Relaxed surfaces of Sr2InNbO6 (P21/c)

Miller indices refer to the conventional cell with roughly a = 5.7 Å, b = 5.7 Å, c = 9.9 Å, beta = 125.3°. A slab's termination, or an adsorbate's site, needn't be the most stable one. Unless it was free, the lattice is the bulk crystal's, which may come from another functional.

A (001) slab (4 In, 4 Nb, 24 O and 8 Sr atoms), relaxed in r2SCAN with the first 15 atoms held:
40
Lattice="5.7343 0 0 0 5.7691 0 0 0 29.999" pbc="T T F"
Nb 5.716 0 12.066
In 2.849 2.885 12.066
O 1.153 1.582 12.372
O 1.55 4.581 12.353
O 5.314 5.676 14.01
Sr 2.811 0.175 14.092
Sr 0.014 3.059 14.099
O 3.244 2.791 14.18
O 1.274 1.696 15.837
O 1.671 4.467 15.819
In 5.71 0 16.125
Nb 2.843 2.885 16.125
O 4.014 1.302 16.431
O 4.411 4.073 16.413
O 2.441 2.978 18.07
O 1.461 1.494 7.789
O 1.539 4.272 7.774
In 5.73 5.719 8.004
Nb 2.755 2.844 8.126
O 4.196 1.443 8.236
O 4.264 4.188 8.251
Sr 5.635 2.755 9.932
Sr 2.891 5.673 9.912
O 2.45 2.891 9.969
O 0.377 0.063 10.115
O 4.144 1.191 11.749
O 4.534 4.184 11.739
Sr 5.672 2.7 18.124
Sr 2.861 5.59 18.132
O 0.347 0.098 18.229
O 4.075 1.132 19.933
O 4.591 4.136 19.907
Nb 5.715 0.015 20.202
In 2.814 2.912 20.218
O 1.057 1.659 20.441
O 1.605 4.674 20.427
Sr 2.912 0.267 22.037
Sr 5.554 3.078 22.035
O 5.359 5.646 22.125
O 3.167 2.724 22.302

A (11-1) slab (6 In, 6 Nb, 36 O and 12 Sr atoms), relaxed in r2SCAN with the first 20 atoms held:
60
Lattice="8.1187 0 0 -0.0087 8.1341 0 0 0 26.0643" pbc="T T F"
O 0.281 0.239 11.832
Sr 2.018 2.096 11.767
O 4.355 3.746 11.828
Sr 2.02 6.212 11.817
O 3.746 0.247 12.002
O 7.82 3.754 11.998
Sr 6.073 5.915 12.013
Sr 6.083 1.897 12.063
O 5.987 7.87 13.6
O 1.932 3.67 13.732
O 0.292 5.966 13.664
O 3.757 6.136 13.673
In 4.046 4.018 13.948
Nb 8.106 4.018 13.948
Nb 4.042 8.085 13.948
In 8.101 8.085 13.948
O 4.336 1.9 14.224
O 7.801 2.069 14.233
O 6.16 4.365 14.165
O 2.105 0.166 14.297
O 0.359 4.257 7.741
O 4.39 7.914 7.767
Sr 1.975 2.374 7.916
O 3.761 4.25 7.915
Sr 2.041 6.03 7.944
O 7.812 7.962 7.934
Sr 6.006 1.688 8.058
Sr 6.075 6.064 8.089
O 5.995 3.742 9.5
O 0.35 1.925 9.649
O 3.705 2.085 9.634
O 1.922 7.69 9.706
In 8.091 4.048 9.833
Nb 4.08 4.028 9.853
Nb -0.007 8.111 9.86
In 4.028 8.096 9.851
O 6.169 0.349 10.118
O 4.387 5.971 10.111
O 7.736 6.163 10.114
O 2.114 4.312 10.16
O 0.269 4.278 15.913
Sr 2.003 6.177 15.929
O 4.331 7.771 15.893
Sr 1.986 2.057 16.036
O 7.825 7.778 16.034
O 3.717 4.266 16.05
Sr 6.052 1.918 16.181
Sr 6.062 5.95 16.197
O 0.047 1.881 17.767
O 3.997 2.057 17.76
O 5.976 3.945 17.792
O 1.921 8.033 17.753
Nb 3.95 4.053 17.897
Nb 8.054 8.02 17.874
In -0.002 4.009 18.024
In 4.035 8.066 17.997
O 6.172 0.049 18.189
O 4.118 5.941 18.191
O 8.048 6.135 18.218
O 2.107 3.986 18.317
